Relaxed structures from a DFT study of RuCp2 adsorbed on bare Rh(111)

They can include metastable forms and reference structures, such as a clean host or a free molecule. Learned potentials proposed many of the starting structures, and made any amorphous part.

A slab (C10H10Rh64Ru), relaxed in r2SCAN+rVV10 with the first 32 atoms held:
85
Lattice="10.7142 0 0 -5.3571 9.2788 0 0 0 27" pbc="T T F"
Rh 0 1.546 5
Rh 2.679 1.546 5
Rh 5.357 1.546 5
Rh 8.036 1.546 5
Rh -1.339 3.866 5
Rh 1.339 3.866 5
Rh 4.018 3.866 5
Rh 6.696 3.866 5
Rh -2.679 6.186 5
Rh 0 6.186 5
Rh 2.679 6.186 5
Rh 5.357 6.186 5
Rh -4.018 8.506 5
Rh -1.339 8.506 5
Rh 1.339 8.506 5
Rh 4.018 8.506 5
Rh 1.339 0.773 7.187
Rh 4.018 0.773 7.187
Rh 6.696 0.773 7.187
Rh 9.375 0.773 7.187
Rh 0 3.093 7.187
Rh 2.679 3.093 7.187
Rh 5.357 3.093 7.187
Rh 8.036 3.093 7.187
Rh -1.339 5.413 7.187
Rh 1.339 5.413 7.187
Rh 4.018 5.413 7.187
Rh 6.696 5.413 7.187
Rh -2.679 7.732 7.187
Rh 0 7.732 7.187
Rh 2.679 7.732 7.187
Rh 5.357 7.732 7.187
Rh 2.678 0.001 9.328
Rh 1.33 2.317 9.328
Rh 4.022 2.315 9.342
Rh 9.364 2.312 9.332
Rh -0.009 4.643 9.334
Rh 5.361 4.63 9.339
Rh 8.024 4.628 9.343
Rh -1.34 6.961 9.329
Rh 1.345 6.965 9.336
Rh 4.017 6.966 9.343
Rh 6.69 6.955 9.326
Rh 5.34 9.273 9.346
Rh 5.372 0.015 9.378
Rh 8.028 0.008 9.362
Rh 6.684 2.311 9.357
Rh 2.695 4.636 9.355
Rh 2.61 1.533 11.469
Rh -0.002 1.558 11.478
Rh 8.039 1.589 11.532
Rh -1.336 3.873 11.486
Rh 1.309 3.873 11.489
Rh 3.963 3.893 11.535
Rh -2.689 6.184 11.482
Rh -0.011 6.195 11.49
Rh 2.657 6.18 11.473
Rh 5.367 6.194 11.468
Rh -4.016 8.501 11.476
Rh -1.368 8.478 11.487
Rh 5.284 1.512 11.641
Rh 6.739 3.859 11.575
Rh 1.29 8.493 11.562
Rh 4.002 8.508 11.584
C 5.035 2.988 13.322
H 4.156 3.696 13.436
H 5.074 7.729 13.457
C 6.4 3.45 13.617
Ru 7.795 0.373 13.663
C 4.895 1.618 13.76
H 3.932 1.169 13.978
H 6.538 4.455 14.018
C 4.234 8.226 13.963
H 2.694 6.595 14.086
C 7.04 2.35 14.39
C 3.065 7.542 14.459
H -0.224 0.903 14.618
C 6.079 1.291 14.567
C 9.694 0.178 14.715
H 7.758 2.644 15.145
H 5.92 0.771 15.505
C 2.51 8.285 15.513
C 8.646 0.189 15.681
H 1.621 8.02 16.065
H 8.472 0.956 16.42

A slab (C10H10Rh64Ru), relaxed in r2SCAN+rVV10 with the first 32 atoms held:
85
Lattice="10.7142 0 0 -5.3571 9.2788 0 0 0 27" pbc="T T F"
Rh 0 1.546 5
Rh 2.679 1.546 5
Rh 5.357 1.546 5
Rh 8.036 1.546 5
Rh -1.339 3.866 5
Rh 1.339 3.866 5
Rh 4.018 3.866 5
Rh 6.696 3.866 5
Rh -2.679 6.186 5
Rh 0 6.186 5
Rh 2.679 6.186 5
Rh 5.357 6.186 5
Rh -4.018 8.506 5
Rh -1.339 8.506 5
Rh 1.339 8.506 5
Rh 4.018 8.506 5
Rh 1.339 0.773 7.187
Rh 4.018 0.773 7.187
Rh 6.696 0.773 7.187
Rh 9.375 0.773 7.187
Rh 0 3.093 7.187
Rh 2.679 3.093 7.187
Rh 5.357 3.093 7.187
Rh 8.036 3.093 7.187
Rh -1.339 5.413 7.187
Rh 1.339 5.413 7.187
Rh 4.018 5.413 7.187
Rh 6.696 5.413 7.187
Rh -2.679 7.732 7.187
Rh 0 7.732 7.187
Rh 2.679 7.732 7.187
Rh 5.357 7.732 7.187
Rh -0.004 0.012 9.329
Rh 2.674 0.003 9.331
Rh 8.029 0.002 9.328
Rh -1.342 2.334 9.343
Rh 4.01 2.323 9.329
Rh 6.693 2.323 9.332
Rh -2.671 4.637 9.342
Rh 5.35 4.641 9.331
Rh -4.012 6.956 9.327
Rh 4.002 6.955 9.334
Rh -0.005 9.278 9.33
Rh 1.336 2.339 9.355
Rh -0.003 4.643 9.353
Rh 2.659 4.635 9.35
Rh -1.329 6.953 9.354
Rh 1.322 6.952 9.35
Rh -0.008 1.51 11.469
Rh 2.688 1.537 11.486
Rh 8.017 1.541 11.485
Rh 5.352 1.552 11.49
Rh -1.37 3.859 11.53
Rh 4.034 3.86 11.481
Rh 6.67 3.867 11.485
Rh -2.729 6.214 11.473
Rh 2.707 6.21 11.466
Rh 5.349 6.193 11.484
Rh -4.031 8.509 11.484
Rh -1.354 8.535 11.485
Rh 1.335 8.534 11.478
Rh 4.011 8.511 11.486
Rh 1.351 3.853 11.616
Rh -0.018 6.216 11.612
C 0.473 3.565 13.751
C -0.868 4.155 13.754
C 1.45 4.656 13.786
C -0.717 5.611 13.752
C 0.714 5.921 13.787
H 0.683 2.522 13.943
H -1.52 6.311 13.941
H -1.788 3.62 13.968
H 2.505 4.561 13.997
H 1.153 6.885 13.998
Ru 0.177 4.761 15.604
H 0.97 2.606 17.382
H -1.627 3.33 17.374
C 0.594 3.617 17.39
C -0.782 4.001 17.39
C 1.386 4.81 17.397
H 2.464 4.856 17.394
C -0.844 5.429 17.388
C 0.498 5.928 17.395
H -1.743 6.026 17.381
H 0.787 6.967 17.386

A slab (C10H10Rh64Ru), relaxed in r2SCAN+rVV10 with the first 32 atoms held:
85
Lattice="10.7142 0 0 -5.3571 9.2788 0 0 0 27" pbc="T T F"
Rh 0 1.546 5
Rh 2.679 1.546 5
Rh 5.357 1.546 5
Rh 8.036 1.546 5
Rh -1.339 3.866 5
Rh 1.339 3.866 5
Rh 4.018 3.866 5
Rh 6.696 3.866 5
Rh -2.679 6.186 5
Rh 0 6.186 5
Rh 2.679 6.186 5
Rh 5.357 6.186 5
Rh -4.018 8.506 5
Rh -1.339 8.506 5
Rh 1.339 8.506 5
Rh 4.018 8.506 5
Rh 1.339 0.773 7.187
Rh 4.018 0.773 7.187
Rh 6.696 0.773 7.187
Rh 9.375 0.773 7.187
Rh 0 3.093 7.187
Rh 2.679 3.093 7.187
Rh 5.357 3.093 7.187
Rh 8.036 3.093 7.187
Rh -1.339 5.413 7.187
Rh 1.339 5.413 7.187
Rh 4.018 5.413 7.187
Rh 6.696 5.413 7.187
Rh -2.679 7.732 7.187
Rh 0 7.732 7.187
Rh 2.679 7.732 7.187
Rh 5.357 7.732 7.187
Rh 2.664 0.008 9.326
Rh 8.04 0 9.345
Rh 10.7 0.002 9.348
Rh -1.337 2.318 9.344
Rh 1.33 2.331 9.348
Rh 4.005 2.331 9.332
Rh 6.697 2.318 9.322
Rh -2.677 4.639 9.322
Rh 0.002 4.635 9.345
Rh 5.344 4.647 9.333
Rh -1.33 6.953 9.331
Rh 6.68 6.964 9.332
Rh 0.01 9.273 9.331
Rh 2.661 4.652 9.373
Rh 1.355 6.95 9.354
Rh 3.998 6.967 9.373
Rh 0.021 1.534 11.525
Rh 2.69 1.527 11.479
Rh 5.348 1.543 11.479
Rh 7.977 1.575 11.511
Rh -1.394 3.902 11.511
Rh 4.053 3.85 11.487
Rh 6.698 3.865 11.479
Rh -2.68 6.195 11.479
Rh -0.03 6.219 11.481
Rh 5.388 6.163 11.487
Rh -3.995 8.505 11.479
Rh -1.352 8.513 11.481
Rh 1.295 8.515 11.481
Rh 1.378 3.882 11.624
Rh 2.69 6.179 11.638
Rh 4.022 8.464 11.624
H 9.354 0.824 12.441
H -0.055 3.085 12.441
C 1.745 4.353 13.505
C 3.797 7.909 13.505
H 3.693 3.323 13.987
H 5.664 6.738 13.987
H -0.079 5.536 14.088
H 1.859 8.896 14.087
C 2.852 3.916 14.325
C 4.728 7.17 14.325
C 0.859 5.084 14.383
Ru 2.797 6.116 14.447
C 2.72 8.31 14.383
C 2.623 4.331 15.668
C 1.388 5.051 15.704
C 4.255 7.16 15.668
C 3.013 7.869 15.704
H 3.271 4.137 16.51
H 4.747 6.697 16.51
H 0.939 5.498 16.578
H 2.401 8.034 16.578

The free adsorbate (C10H10Ru), relaxed in r2SCAN+rVV10:
21
C10H10Ru
Ru 0 -0.001 -0.002
C -0.579 2.008 0.614
C -1.612 1.091 0.977
C -2.113 0.494 -0.219
C -1.39 1.042 -1.322
C -0.442 1.977 -0.807
H -0.005 2.618 1.294
H -1.955 0.886 1.98
H -2.901 -0.24 -0.28
H -1.536 0.796 -2.363
H 0.253 2.56 -1.391
C 0.562 -2.027 -0.58
C 0.456 -1.958 0.842
C 1.417 -1.011 1.31
C 2.116 -0.494 0.177
C 1.587 -1.122 -0.991
H -0.029 -2.654 -1.231
H -0.228 -2.524 1.455
H 1.586 -0.735 2.34
H 2.906 0.24 0.201
H 1.908 -0.945 -2.006

A slab (C10H10Rh64Ru), relaxed in rev-vdW-DF2 with the first 32 atoms held:
85
Lattice="10.7806 0 0 -5.3903 9.3363 0 0 0 27.1674" pbc="T T F"
Rh 0 1.556 5.031
Rh 2.696 1.556 5.031
Rh 5.39 1.556 5.031
Rh 8.086 1.556 5.031
Rh -1.347 3.89 5.031
Rh 1.347 3.89 5.031
Rh 4.043 3.89 5.031
Rh 6.737 3.89 5.031
Rh -2.696 6.224 5.031
Rh 0 6.224 5.031
Rh 2.696 6.224 5.031
Rh 5.39 6.224 5.031
Rh -4.043 8.559 5.031
Rh -1.347 8.559 5.031
Rh 1.347 8.559 5.031
Rh 4.043 8.559 5.031
Rh 1.347 0.778 7.232
Rh 4.043 0.778 7.232
Rh 6.737 0.778 7.232
Rh 9.433 0.778 7.232
Rh 0 3.112 7.232
Rh 2.696 3.112 7.232
Rh 5.39 3.112 7.232
Rh 8.086 3.112 7.232
Rh -1.347 5.447 7.232
Rh 1.347 5.447 7.232
Rh 4.043 5.447 7.232
Rh 6.738 5.447 7.232
Rh -2.696 7.78 7.232
Rh 0 7.78 7.232
Rh 2.696 7.78 7.232
Rh 5.39 7.78 7.232
Rh 2.694 0.001 9.388
Rh 5.402 0.015 9.438
Rh 8.076 0.008 9.421
Rh 1.337 2.333 9.388
Rh 4.046 2.329 9.402
Rh 6.725 2.326 9.417
Rh 9.421 2.328 9.395
Rh -0.009 4.673 9.394
Rh 2.71 4.665 9.411
Rh 5.393 4.659 9.399
Rh 8.073 4.658 9.403
Rh -1.348 7.004 9.39
Rh 1.351 7.011 9.4
Rh 4.04 7.011 9.403
Rh 6.732 6.999 9.386
Rh 5.373 9.331 9.406
Rh 2.63 1.544 11.539
Rh 2.677 6.218 11.544
Rh 5.4 6.232 11.538
Rh -4.041 8.553 11.548
Rh 0 1.568 11.551
Rh 8.089 1.599 11.602
Rh -1.342 3.899 11.558
Rh 1.32 3.897 11.56
Rh 3.992 3.916 11.601
Rh 6.779 3.883 11.64
Rh -2.705 6.223 11.555
Rh -0.008 6.234 11.564
Rh -1.375 8.532 11.558
Rh 1.305 8.55 11.644
Rh 4.026 8.562 11.645
Rh 5.319 1.523 11.704
C 5.08 2.997 13.408
H 4.197 3.7 13.54
H 5.103 7.771 13.551
Ru 7.887 0.373 13.748
C 6.449 3.463 13.695
C 4.953 1.615 13.835
H 3.987 1.158 14.064
H 6.59 4.474 14.099
C 4.279 8.282 14.079
H 2.711 6.667 14.231
C 7.101 2.362 14.465
C 6.146 1.291 14.638
C 3.099 7.621 14.591
H -0.17 0.906 14.694
C 9.799 0.19 14.81
H 7.82 2.665 15.227
H 5.983 0.771 15.585
C 2.56 8.393 15.64
C 8.75 0.235 15.781
H 1.667 8.148 16.21
H 8.592 1.026 16.512

A slab (C10H10Rh64Ru), relaxed in vdW-DF2 with the first 32 atoms held:
85
Lattice="11.1738 0 0 -5.5869 9.6768 0 0 0 28.1583" pbc="T T F"
Rh 0 1.612 5.215
Rh 2.794 1.612 5.215
Rh 5.587 1.612 5.215
Rh 8.381 1.612 5.215
Rh -1.396 4.032 5.215
Rh 1.396 4.032 5.215
Rh 4.19 4.032 5.215
Rh 6.983 4.032 5.215
Rh -2.794 6.451 5.215
Rh 0 6.451 5.215
Rh 2.794 6.451 5.215
Rh 5.587 6.451 5.215
Rh -4.19 8.871 5.215
Rh -1.396 8.871 5.215
Rh 1.396 8.871 5.215
Rh 4.19 8.871 5.215
Rh 1.396 0.806 7.495
Rh 4.19 0.806 7.495
Rh 6.983 0.806 7.495
Rh 9.777 0.806 7.495
Rh 0 3.226 7.495
Rh 2.794 3.226 7.495
Rh 5.587 3.226 7.495
Rh 8.381 3.226 7.495
Rh -1.396 5.645 7.495
Rh 1.396 5.645 7.495
Rh 4.19 5.645 7.495
Rh 6.983 5.645 7.495
Rh -2.794 8.064 7.495
Rh 0 8.064 7.495
Rh 2.794 8.064 7.495
Rh 5.587 8.064 7.495
Rh -0.004 0.024 9.708
Rh 2.796 0.017 9.721
Rh 5.582 0.037 9.732
Rh 8.367 0.008 9.74
Rh 1.393 2.432 9.726
Rh -0.009 4.844 9.733
Rh -1.4 7.259 9.721
Rh 1.399 7.272 9.747
Rh 4.183 7.261 9.732
Rh 6.98 7.252 9.718
Rh 4.2 2.436 9.758
Rh 6.974 2.416 9.78
Rh 9.753 2.411 9.75
Rh 2.81 4.843 9.787
Rh 5.578 4.824 9.756
Rh 8.348 4.819 9.767
Rh 5.625 6.468 11.946
Rh 8.411 1.533 12.048
Rh -0.004 1.616 11.977
Rh 2.736 1.603 11.954
Rh -1.402 4.011 11.985
Rh 1.362 4.05 11.979
Rh -0.04 6.427 11.986
Rh -2.782 6.451 11.963
Rh 2.767 6.524 12.031
Rh 1.223 8.818 12.02
Rh 4.368 8.804 11.989
Rh -4.157 8.88 11.979
Rh -1.433 8.873 11.976
Rh 5.557 1.612 12.073
Rh 7.005 4.029 12.186
Rh 4.131 4.068 12.171
Ru 2.83 8.954 13.885
C 5.543 2.253 14.207
C 4.356 3.118 14.288
C 6.708 3.158 14.296
C 4.772 4.483 14.322
C 6.246 4.507 14.33
H 3.38 2.761 14.583
H 7.691 2.838 14.605
H 5.551 1.275 14.674
H 4.166 5.306 14.667
H 6.824 5.352 14.674
H 2.324 6.553 15.636
H 4.85 7.549 15.615
C 2.602 7.59 15.737
C 3.942 8.118 15.729
H 10.271 0.546 15.913
C 1.696 8.679 15.93
C 3.856 9.534 15.892
C 8.052 0.204 16.002
H 0.621 8.605 15.97
H 7.66 1.196 16.15

A slab (C10H10Rh64Ru), relaxed in rev-vdW-DF2 with the first 32 atoms held:
85
Lattice="10.7806 0 0 -5.3903 9.3363 0 0 0 27.1674" pbc="T T F"
Rh 0 1.556 5.031
Rh 2.696 1.556 5.031
Rh 5.39 1.556 5.031
Rh 8.086 1.556 5.031
Rh -1.347 3.89 5.031
Rh 1.347 3.89 5.031
Rh 4.043 3.89 5.031
Rh 6.737 3.89 5.031
Rh -2.696 6.224 5.031
Rh 0 6.224 5.031
Rh 2.696 6.224 5.031
Rh 5.39 6.224 5.031
Rh -4.043 8.559 5.031
Rh -1.347 8.559 5.031
Rh 1.347 8.559 5.031
Rh 4.043 8.559 5.031
Rh 1.347 0.778 7.232
Rh 4.043 0.778 7.232
Rh 6.737 0.778 7.232
Rh 9.433 0.778 7.232
Rh 0 3.112 7.232
Rh 2.696 3.112 7.232
Rh 5.39 3.112 7.232
Rh 8.086 3.112 7.232
Rh -1.347 5.447 7.232
Rh 1.347 5.447 7.232
Rh 4.043 5.447 7.232
Rh 6.738 5.447 7.232
Rh -2.696 7.78 7.232
Rh 0 7.78 7.232
Rh 2.696 7.78 7.232
Rh 5.39 7.78 7.232
Rh 2.679 0.009 9.387
Rh 8.088 0.001 9.406
Rh 10.765 0.002 9.41
Rh -1.347 2.334 9.404
Rh 1.338 2.347 9.41
Rh 4.029 2.345 9.391
Rh 6.737 2.334 9.383
Rh -2.695 4.669 9.383
Rh 0.001 4.665 9.406
Rh 2.678 4.682 9.433
Rh 5.377 4.676 9.39
Rh -1.341 6.998 9.39
Rh 1.362 6.994 9.415
Rh 4.022 7.01 9.434
Rh 6.722 7.008 9.391
Rh 0.006 9.333 9.389
Rh 0.019 1.544 11.598
Rh 2.705 1.539 11.552
Rh 5.38 1.554 11.552
Rh 8.028 1.584 11.583
Rh -1.401 3.925 11.582
Rh 4.077 3.875 11.555
Rh 6.738 3.89 11.551
Rh -2.699 6.234 11.552
Rh 5.421 6.202 11.555
Rh -0.032 6.258 11.551
Rh -4.023 8.558 11.552
Rh -1.363 8.567 11.554
Rh 1.301 8.569 11.55
Rh 1.385 3.909 11.696
Rh 2.705 6.218 11.712
Rh 4.044 8.516 11.696
H 9.413 0.825 12.527
H -0.053 3.106 12.524
C 1.738 4.391 13.591
C 3.79 7.957 13.588
H 3.695 3.363 14.089
H 5.663 6.785 14.091
H -0.105 5.573 14.159
H 1.838 8.955 14.151
C 2.844 3.959 14.423
C 4.719 7.221 14.423
C 0.84 5.124 14.463
Ru 2.781 6.165 14.534
C 2.703 8.365 14.457
C 2.603 4.378 15.767
C 1.361 5.098 15.792
C 4.234 7.221 15.766
C 2.987 7.932 15.788
H 3.249 4.184 16.621
H 4.726 6.763 16.622
H 0.898 5.546 16.668
H 2.365 8.108 16.663

A slab (C10H10Rh64Ru), relaxed in vdW-DF2 with the first 32 atoms held:
85
Lattice="11.1738 0 0 -5.5869 9.6768 0 0 0 28.1583" pbc="T T F"
Rh 0 1.612 5.215
Rh 2.794 1.612 5.215
Rh 5.587 1.612 5.215
Rh 8.381 1.612 5.215
Rh -1.396 4.032 5.215
Rh 1.396 4.032 5.215
Rh 4.19 4.032 5.215
Rh 6.983 4.032 5.215
Rh -2.794 6.451 5.215
Rh 0 6.451 5.215
Rh 2.794 6.451 5.215
Rh 5.587 6.451 5.215
Rh -4.19 8.871 5.215
Rh -1.396 8.871 5.215
Rh 1.396 8.871 5.215
Rh 4.19 8.871 5.215
Rh 1.396 0.806 7.495
Rh 4.19 0.806 7.495
Rh 6.983 0.806 7.495
Rh 9.777 0.806 7.495
Rh 0 3.226 7.495
Rh 2.794 3.226 7.495
Rh 5.587 3.226 7.495
Rh 8.381 3.226 7.495
Rh -1.396 5.645 7.495
Rh 1.396 5.645 7.495
Rh 4.19 5.645 7.495
Rh 6.983 5.645 7.495
Rh -2.794 8.064 7.495
Rh 0 8.064 7.495
Rh 2.794 8.064 7.495
Rh 5.587 8.064 7.495
Rh 2.773 0.011 9.723
Rh -1.392 2.416 9.745
Rh 4.175 2.43 9.725
Rh 6.987 2.416 9.718
Rh -2.789 4.837 9.719
Rh 5.572 4.847 9.723
Rh 1.418 7.245 9.749
Rh -1.387 7.252 9.724
Rh 6.966 7.265 9.725
Rh 0.009 9.671 9.724
Rh 11.152 0.001 9.758
Rh 1.385 2.438 9.758
Rh 0.008 4.831 9.75
Rh 2.771 4.852 9.783
Rh 4.167 7.27 9.783
Rh 2.804 9.674 9.75
Rh 0.036 1.591 12.03
Rh 2.809 1.595 11.97
Rh 5.58 1.606 11.968
Rh 8.311 1.641 12.008
Rh 4.235 4.013 11.958
Rh 6.991 4.028 11.969
Rh -1.456 4.078 12.008
Rh 5.626 6.422 11.959
Rh -2.791 6.46 11.968
Rh -0.031 6.49 11.96
Rh -4.167 8.866 11.97
Rh -1.411 8.878 11.97
Rh 1.348 8.878 11.96
Rh 2.805 6.444 12.146
Rh 1.459 4.054 12.217
Rh 4.201 8.805 12.217
H 9.739 0.87 12.907
H -0.074 3.226 12.907
C 1.807 4.523 14.16
C 3.961 8.265 14.159
H 3.769 3.518 14.654
H -0.022 5.708 14.748
H 5.816 7.076 14.658
H 2.015 9.25 14.742
C 2.926 4.106 14.986
C 0.918 5.265 15.039
C 4.883 7.509 14.988
C 2.87 8.661 15.035
Ru 2.901 6.384 15.085
C 2.698 4.531 16.332
C 4.398 7.495 16.333
C 1.452 5.249 16.365
C 3.15 8.21 16.362
H 3.341 4.337 17.176
H 0.997 5.69 17.239
H 4.888 7.038 17.179
H 2.539 8.383 17.234
